Relaxed structures: Pm-3n Mo3Si(111) on P63/mmc Mg(0001)

4 cells of Mo3Si(111) on 19 of Mg(0001), with [1-10] along [7-810]; the film is strained by −0.9% and −0.9% in the plane and +0.7% along its normal. The learned potential PET-MAD placed the film on the substrate, for up to three pairs of terminations. DFT then relaxed up to 6 Å on each side of the interface, with the rest of the substrate held and the rest of the film rigid, and the same atoms of each slab alone.

The strained slab of Pm-3n Mo3Si(111) alone (108 Mo and 36 Si atoms), relaxed in r2SCAN+rVV10:
144
Lattice="-1.5709 -13.6042 0 10.9962 -8.1625 0 0 0 25.6" pbc="T T F"
Mo 6.673 -18.462 6.912
Mo 1.174 -14.381 6.912
Mo 8.2 -14.353 6.908
Mo 5.478 -13.659 6.914
Mo 7.458 -11.66 6.912
Mo 2.702 -10.272 6.907
Mo -0.019 -9.577 6.914
Mo 1.96 -7.579 6.912
Mo 8.985 -7.55 6.907
Mo 6.264 -6.857 6.914
Mo 3.487 -3.47 6.907
Mo 0.766 -2.775 6.914
Si 8.614 -16.843 7.541
Si 3.115 -12.762 7.541
Si 9.399 -10.041 7.541
Si 3.901 -5.96 7.541
Mo 8.77 -19.559 8.159
Mo 4.61 -18.084 8.159
Mo 6.193 -15.62 8.16
Mo 3.272 -15.478 8.159
Mo -0.888 -14.003 8.159
Mo 9.556 -12.757 8.159
Mo 0.695 -11.538 8.16
Mo 5.396 -11.282 8.158
Mo 6.978 -8.818 8.16
Mo 4.058 -8.676 8.159
Mo -0.102 -7.201 8.159
Mo 1.48 -4.736 8.16
Si 7.047 -13.22 9.007
Si 1.549 -9.139 9.007
Si 7.833 -6.418 9.007
Si 2.334 -2.337 9.007
Mo 7.056 -17.475 9.628
Mo 8.855 -15.176 9.626
Mo 4.446 -13.803 9.631
Mo 1.558 -13.394 9.628
Mo 3.356 -11.095 9.626
Mo 7.841 -10.673 9.627
Mo -1.052 -9.721 9.631
Mo 9.64 -8.374 9.626
Mo 5.231 -7.001 9.631
Mo 2.343 -6.592 9.628
Mo 4.142 -4.293 9.626
Mo -0.267 -2.919 9.631
Si 4.69 -16.394 10.293
Si -0.808 -12.313 10.293
Si 5.475 -9.592 10.293
Si -0.023 -5.51 10.293
Mo 7.839 -19.323 11.033
Mo 2.341 -15.242 11.033
Mo 6.86 -14.931 11.035
Mo 8.624 -12.521 11.033
Mo 5.656 -12.197 11.032
Mo 1.362 -10.85 11.035
Mo 3.126 -8.44 11.033
Mo 0.158 -8.116 11.032
Mo 7.645 -8.129 11.035
Mo 6.441 -5.395 11.032
Mo 2.147 -4.048 11.035
Mo 0.943 -1.314 11.032
Si 8.617 -16.845 11.764
Si 3.119 -12.764 11.764
Si 9.402 -10.043 11.764
Si 3.904 -5.962 11.764
Mo 8.616 -21.155 12.445
Mo 6.065 -17.413 12.444
Mo 3.118 -17.074 12.445
Mo 4.888 -14.688 12.443
Mo 9.401 -14.353 12.445
Mo 0.567 -13.332 12.444
Mo -0.61 -10.607 12.443
Mo 6.851 -10.611 12.444
Mo 3.903 -10.271 12.445
Mo 5.673 -7.886 12.443
Mo 1.353 -6.529 12.444
Mo 0.175 -3.805 12.443
Si 7.047 -13.217 13.154
Si 1.549 -9.136 13.154
Si 7.832 -6.415 13.154
Si 2.334 -2.334 13.154
Mo 8.417 -18.555 13.864
Mo 7.237 -15.816 13.864
Mo 2.919 -14.473 13.864
Mo 4.699 -12.086 13.864
Mo 9.202 -11.752 13.864
Mo 1.739 -11.735 13.864
Mo 8.023 -9.014 13.864
Mo -0.799 -8.004 13.864
Mo 3.704 -7.671 13.864
Mo 5.485 -5.283 13.864
Mo 2.525 -4.932 13.864
Mo -0.014 -1.202 13.864
Si 4.689 -16.39 14.577
Si -0.809 -12.309 14.577
Si 5.474 -9.588 14.577
Si -0.024 -5.506 14.577
Mo 6.447 -18.323 15.266
Mo 0.949 -14.242 15.266
Mo 8.42 -14.227 15.265
Mo 5.482 -13.905 15.268
Mo 7.232 -11.521 15.266
Mo 2.922 -10.146 15.265
Mo -0.016 -9.824 15.268
Mo 1.734 -7.439 15.266
Mo 9.205 -7.425 15.265
Mo 6.268 -7.103 15.268
Mo 3.707 -3.344 15.265
Mo 0.77 -3.022 15.268
Si 8.614 -16.845 15.951
Si 3.116 -12.764 15.951
Si 9.4 -10.043 15.951
Si 3.902 -5.962 15.951
Mo 8.841 -19.386 16.719
Mo 6.302 -15.771 16.718
Mo 3.343 -15.305 16.719
Mo 9.627 -12.584 16.719
Mo 0.804 -11.69 16.718
Mo 5.205 -11.297 16.714
Mo 7.088 -8.969 16.718
Mo 4.128 -8.503 16.719
Mo -0.293 -7.216 16.714
Mo 1.59 -4.888 16.718
Mo 5.991 -4.495 16.714
Mo 0.493 -0.414 16.714
Si 7.046 -13.217 17.336
Si 1.548 -9.136 17.336
Si 7.831 -6.415 17.336
Si 2.333 -2.334 17.336
Mo 7.09 -17.63 18.011
Mo 8.7 -15.145 18.009
Mo 4.551 -13.685 18.009
Mo 1.592 -13.549 18.011
Mo 3.201 -11.064 18.009
Mo 7.875 -10.828 18.011
Mo -0.947 -9.604 18.009
Mo 9.485 -8.343 18.009
Mo 5.336 -6.883 18.009
Mo 2.377 -6.747 18.011
Mo 3.987 -4.262 18.009
Mo -0.162 -2.801 18.009
Si 4.691 -16.393 18.642
Si -0.807 -12.312 18.642
Si 5.477 -9.591 18.642
Si -0.022 -5.51 18.642

The interface (95 Mg, 108 Mo and 36 Si atoms), relaxed in r2SCAN+rVV10:
239
Lattice="-1.5709 -13.6042 0 10.9962 -8.1625 0 0 0 38.4" pbc="T T F"
Mg 6.284 -18.139 7.264
Mg 9.425 -18.139 7.264
Mg 1.571 -15.418 7.264
Mg 4.713 -15.418 7.264
Mg 7.855 -15.418 7.264
Mg 0 -12.697 7.264
Mg 3.142 -12.697 7.264
Mg 6.284 -12.697 7.264
Mg 9.425 -12.697 7.264
Mg 1.571 -9.976 7.264
Mg 4.713 -9.976 7.264
Mg 7.855 -9.976 7.264
Mg 0 -7.255 7.264
Mg 3.142 -7.255 7.264
Mg 6.284 -7.255 7.264
Mg 9.425 -7.255 7.264
Mg 1.571 -4.534 7.264
Mg 4.713 -4.534 7.264
Mg 0 -1.814 7.264
Mg 9.427 -19.954 9.88
Mg 4.714 -17.233 9.88
Mg 7.856 -17.233 9.88
Mg 0.001 -14.512 9.88
Mg 3.143 -14.512 9.88
Mg 6.285 -14.512 9.88
Mg 9.427 -14.512 9.88
Mg 1.572 -11.791 9.88
Mg 4.714 -11.791 9.88
Mg 7.856 -11.791 9.88
Mg 0.001 -9.07 9.88
Mg 3.143 -9.07 9.88
Mg 6.285 -9.071 9.88
Mg 9.427 -9.071 9.88
Mg 1.572 -6.35 9.88
Mg 4.714 -6.35 9.88
Mg 7.856 -6.35 9.88
Mg 0.001 -3.629 9.88
Mg 3.143 -3.629 9.88
Mg 6.283 -18.139 12.477
Mg 9.425 -18.139 12.477
Mg 1.571 -15.418 12.477
Mg 4.713 -15.418 12.477
Mg 7.854 -15.418 12.477
Mg 0 -12.697 12.477
Mg 3.142 -12.697 12.477
Mg 6.283 -12.697 12.477
Mg 9.425 -12.697 12.477
Mg 1.571 -9.976 12.477
Mg 4.713 -9.976 12.477
Mg 7.854 -9.976 12.477
Mg 0 -7.256 12.477
Mg 3.142 -7.256 12.477
Mg 6.283 -7.256 12.477
Mg 9.425 -7.256 12.477
Mg 1.571 -4.535 12.477
Mg 4.713 -4.535 12.477
Mg 0 -1.814 12.477
Mg 6.285 -9.07 14.847
Mg 4.752 -17.308 15.033
Mg 3.205 -14.707 15.002
Mg 0.14 -14.363 15.002
Mg 4.729 -11.871 14.987
Mg 1.617 -11.712 15.029
Mg 9.483 -9.012 15.005
Mg 4.643 -6.326 14.989
Mg -0.086 -3.618 15.034
Mg 2.947 -3.577 15.011
Mg 9.37 -19.904 15.097
Mg 6.349 -14.485 15.104
Mg 7.856 -11.833 15.14
Mg 3.104 -9.046 15.139
Mg 1.565 -6.416 15.094
Mg 7.89 -6.323 15.14
Mg 7.811 -17.159 15.29
Mg 9.511 -14.503 15.294
Mg -0.037 -9.135 15.273
Mg 3.106 -13.083 17.329
Mg 4.893 -10.056 17.29
Mg 7.82 -9.786 17.303
Mg 6.129 -7.384 17.293
Mg 4.4 -4.33 17.33
Mg 0.358 -1.656 17.339
Mg 5.07 -15.585 17.595
Mg -0.04 -12.297 17.596
Mg 1.247 -4.774 17.598
Mg 8.834 -18.308 18.073
Mg 1.588 -15.434 18.051
Mg 8.007 -14.839 18.07
Mg 6.373 -12.336 18.113
Mg 0.44 -7.696 18.074
Mg 3.421 -7.528 18.115
Mg 9.066 -7.372 18.11
Mg 5.579 -18.533 18.277
Mg 9.44 -11.899 18.277
Mg 2.263 -10.4 18.284
Si 9.428 -16.334 19.65
Si 4.01 -12.221 19.555
Si 10.14 -9.487 19.558
Si 4.709 -5.537 19.558
Mo 3.841 -16.47 20.002
Mo 1.341 -12.953 20.002
Mo 1.107 -3.257 20.006
Mo 9.445 -20.482 20.103
Mo 6.799 -16.897 20.073
Mo 5.825 -14.271 20.108
Mo 10.26 -13.778 20.07
Mo 0.226 -10.167 20.073
Mo 7.518 -10.175 20.074
Mo 4.732 -9.602 20.064
Mo 6.612 -7.466 20.064
Mo 2.013 -6.087 20.107
Si 7.064 -19.486 20.734
Si 7.882 -12.721 20.735
Si 2.339 -8.646 20.732
Si 1.574 -15.435 20.833
Mo 3.788 -13.992 21.443
Mo 2.5 -11.284 21.404
Mo 10.078 -11.257 21.407
Mo 8.786 -8.528 21.449
Mo 4.55 -7.191 21.448
Mo 6.271 -4.706 21.41
Mo 3.279 -4.467 21.447
Mo 0.79 -0.626 21.449
Mo 9.261 -18.063 21.494
Mo 8.012 -15.336 21.497
Mo 5.514 -11.527 21.452
Mo 0.007 -7.452 21.498
Si 5.472 -15.894 22.189
Si 0.026 -11.819 22.187
Si 6.285 -9.079 22.212
Si 0.79 -4.968 22.189
Mo 8.425 -20.518 22.88
Mo 7.251 -17.825 22.884
Mo 2.936 -16.454 22.883
Mo 1.774 -13.74 22.881
Mo 9.225 -13.709 22.883
Mo 6.302 -13.379 22.882
Mo 8.059 -11.026 22.871
Mo 3.712 -9.648 22.87
Mo 0.803 -9.312 22.881
Mo 2.551 -6.949 22.88
Mo 7.076 -6.57 22.869
Mo 1.573 -2.493 22.884
Si 3.93 -12.253 23.542
Si 10.204 -9.532 23.544
Si 4.712 -5.46 23.544
Si 9.425 -16.337 23.579
Mo 9.621 -18.948 24.286
Mo 5.296 -17.589 24.284
Mo 7.069 -15.198 24.289
Mo 4.119 -14.862 24.284
Mo -0.197 -13.506 24.282
Mo 10.406 -12.135 24.284
Mo 1.579 -11.124 24.285
Mo 6.089 -10.787 24.28
Mo 7.857 -8.394 24.284
Mo 4.903 -8.063 24.28
Mo 0.592 -6.7 24.286
Mo 2.36 -4.317 24.286
Si 7.069 -19.511 24.998
Si 1.571 -15.429 24.998
Si 7.854 -12.709 24.998
Si 2.356 -8.627 24.998
Mo 7.853 -17.018 25.71
Mo 9.623 -14.633 25.708
Mo 5.303 -13.276 25.709
Mo 2.355 -12.937 25.71
Mo 4.125 -10.552 25.708
Mo 8.638 -10.216 25.71
Mo -0.196 -9.195 25.709
Mo 10.409 -7.831 25.708
Mo 6.088 -6.474 25.709
Mo 3.14 -6.135 25.71
Mo 4.911 -3.749 25.708
Mo 0.59 -2.393 25.709
Si 5.497 -15.879 26.403
Si -0.001 -11.798 26.403
Si 6.283 -9.077 26.403
Si 0.785 -4.996 26.403
Mo 8.655 -18.826 27.123
Mo 5.682 -18.477 27.122
Mo 3.157 -14.745 27.123
Mo 0.184 -14.396 27.122
Mo 7.655 -14.424 27.121
Mo 9.441 -12.024 27.123
Mo 6.467 -11.675 27.122
Mo 2.157 -10.343 27.121
Mo 3.942 -7.943 27.123
Mo 0.969 -7.594 27.122
Mo 8.44 -7.622 27.121
Mo 2.942 -3.541 27.121
Si 9.424 -16.334 27.845
Si 3.926 -12.253 27.845
Si 10.21 -9.532 27.845
Si 4.712 -5.451 27.845
Mo 9.448 -20.663 28.54
Mo 6.875 -16.872 28.537
Mo 3.95 -16.581 28.54
Mo 5.667 -14.193 28.541
Mo 10.233 -13.86 28.54
Mo 1.377 -12.791 28.537
Mo 0.169 -10.112 28.541
Mo 7.66 -10.07 28.537
Mo 4.735 -9.779 28.54
Mo 6.452 -7.391 28.541
Mo 2.162 -5.989 28.537
Mo 0.954 -3.31 28.541
Si 7.067 -19.509 29.127
Si 1.569 -15.428 29.127
Si 7.853 -12.707 29.127
Si 2.354 -8.626 29.127
Mo 9.133 -18.021 29.965
Mo 8.112 -15.24 29.966
Mo 3.635 -13.94 29.965
Mo 5.53 -11.664 29.966
Mo 2.614 -11.159 29.966
Mo 9.919 -11.219 29.965
Mo 8.897 -8.438 29.966
Mo 0.032 -7.583 29.966
Mo 4.421 -7.138 29.965
Mo 6.316 -4.862 29.966
Mo 3.399 -4.357 29.966
Mo 0.818 -0.781 29.966
Si 5.496 -15.886 30.631
Si -0.002 -11.804 30.631
Si 6.281 -9.084 30.631
Si 0.783 -5.002 30.631
Mo 8.502 -20.29 31.193
Mo 7.022 -17.877 31.19
Mo 3.004 -16.209 31.193
Mo 1.524 -13.796 31.19
Mo 6.459 -13.572 31.189
Mo 9.288 -13.488 31.193
Mo 7.808 -11.075 31.19
Mo 0.961 -9.491 31.189
Mo 3.79 -9.407 31.193
Mo 2.309 -6.994 31.19
Mo 7.245 -6.77 31.189
Mo 1.747 -2.689 31.189

The strained slab of Pm-3n Mo3Si(111) alone (108 Mo and 36 Si atoms), relaxed in r2SCAN+rVV10:
144
Lattice="-1.5709 -13.6042 0 10.9962 -8.1625 0 0 0 25.6" pbc="T T F"
Si 9.43 -16.342 6.947
Si 3.932 -12.261 6.947
Si 10.215 -9.54 6.947
Si 4.718 -5.459 6.947
Mo 9.399 -20.511 7.574
Mo 6.786 -17.004 7.574
Mo 3.901 -16.43 7.574
Mo 5.822 -14.225 7.569
Mo 10.184 -13.71 7.574
Mo 1.288 -12.922 7.575
Mo 7.572 -10.201 7.574
Mo 0.324 -10.143 7.569
Mo 4.686 -9.628 7.574
Mo 6.608 -7.422 7.569
Mo 2.073 -6.12 7.574
Mo 1.11 -3.341 7.569
Si 7.071 -19.518 8.265
Si 1.573 -15.437 8.265
Si 7.856 -12.716 8.265
Si 2.358 -8.634 8.265
Mo 9.327 -18.059 8.876
Mo 7.989 -15.394 8.873
Mo 3.829 -13.978 8.876
Mo 5.467 -11.486 8.874
Mo 2.491 -11.313 8.873
Mo 10.112 -11.257 8.876
Mo 8.775 -8.592 8.873
Mo -0.031 -7.404 8.874
Mo 4.614 -7.176 8.876
Mo 6.252 -4.683 8.874
Mo 3.277 -4.511 8.873
Mo 0.754 -0.602 8.874
Si 5.502 -15.885 9.637
Si 0.004 -11.804 9.637
Si 6.288 -9.083 9.637
Si 0.79 -5.002 9.637
Mo 8.43 -20.531 10.332
Mo 7.274 -17.829 10.334
Mo 2.932 -16.45 10.332
Mo 1.776 -13.748 10.334
Mo 9.215 -13.729 10.332
Mo 6.293 -13.375 10.33
Mo 8.06 -11.027 10.334
Mo 3.717 -9.648 10.332
Mo 0.795 -9.294 10.33
Mo 2.561 -6.946 10.334
Mo 7.078 -6.573 10.33
Mo 1.58 -2.492 10.33
Si 9.425 -16.34 10.989
Si 3.926 -12.259 10.989
Si 10.21 -9.538 10.989
Si 4.712 -5.457 10.989
Mo 9.616 -18.946 11.732
Mo 5.305 -17.593 11.732
Mo 7.074 -15.198 11.732
Mo 4.117 -14.865 11.732
Mo -0.193 -13.512 11.732
Mo 10.401 -12.144 11.732
Mo 1.576 -11.117 11.732
Mo 6.091 -10.791 11.732
Mo 7.859 -8.396 11.732
Mo 4.903 -8.063 11.732
Mo 0.593 -6.71 11.732
Mo 2.361 -4.314 11.732
Si 7.069 -19.513 12.448
Si 1.571 -15.432 12.448
Si 7.855 -12.711 12.448
Si 2.357 -8.63 12.448
Mo 7.854 -17.021 13.16
Mo 9.624 -14.635 13.158
Mo 5.303 -13.278 13.159
Mo 2.356 -12.939 13.16
Mo 4.126 -10.554 13.158
Mo 8.639 -10.218 13.16
Mo -0.195 -9.197 13.159
Mo 10.41 -7.833 13.158
Mo 6.089 -6.476 13.159
Mo 3.141 -6.137 13.16
Mo 4.912 -3.752 13.158
Mo 0.591 -2.395 13.159
Si 5.498 -15.882 13.854
Si 0 -11.801 13.854
Si 6.284 -9.08 13.854
Si 0.785 -4.998 13.854
Mo 8.656 -18.829 14.573
Mo 5.683 -18.48 14.572
Mo 3.158 -14.748 14.573
Mo 0.185 -14.398 14.572
Mo 7.655 -14.427 14.572
Mo 9.441 -12.027 14.573
Mo 6.468 -11.678 14.572
Mo 2.158 -10.346 14.572
Mo 3.943 -7.946 14.573
Mo 0.97 -7.596 14.572
Mo 8.441 -7.625 14.572
Mo 2.943 -3.543 14.572
Si 9.425 -16.337 15.295
Si 3.927 -12.256 15.295
Si 10.21 -9.535 15.295
Si 4.713 -5.454 15.295
Mo 9.449 -20.665 15.99
Mo 6.876 -16.875 15.988
Mo 3.951 -16.584 15.99
Mo 5.668 -14.196 15.991
Mo 10.234 -13.863 15.99
Mo 1.378 -12.794 15.988
Mo 0.17 -10.115 15.991
Mo 7.661 -10.073 15.988
Mo 4.736 -9.782 15.99
Mo 6.453 -7.394 15.991
Mo 2.163 -5.992 15.988
Mo 0.955 -3.312 15.991
Si 7.068 -19.511 16.578
Si 1.57 -15.43 16.578
Si 7.854 -12.709 16.578
Si 2.355 -8.628 16.578
Mo 9.134 -18.024 17.416
Mo 8.113 -15.243 17.416
Mo 3.636 -13.943 17.416
Mo 5.531 -11.667 17.417
Mo 2.615 -11.161 17.416
Mo 9.919 -11.222 17.416
Mo 8.898 -8.441 17.416
Mo 0.033 -7.585 17.417
Mo 4.421 -7.14 17.416
Mo 6.317 -4.865 17.417
Mo 3.4 -4.359 17.416
Mo 0.819 -0.783 17.417
Si 5.497 -15.888 18.082
Si -0.001 -11.807 18.082
Si 6.282 -9.086 18.082
Si 0.784 -5.005 18.082
Mo 8.503 -20.293 18.644
Mo 7.023 -17.879 18.64
Mo 3.005 -16.211 18.644
Mo 1.525 -13.798 18.64
Mo 6.46 -13.575 18.639
Mo 9.289 -13.49 18.644
Mo 7.809 -11.077 18.64
Mo 0.962 -9.493 18.639
Mo 3.791 -9.409 18.644
Mo 2.31 -6.996 18.64
Mo 7.246 -6.772 18.639
Mo 1.748 -2.691 18.639
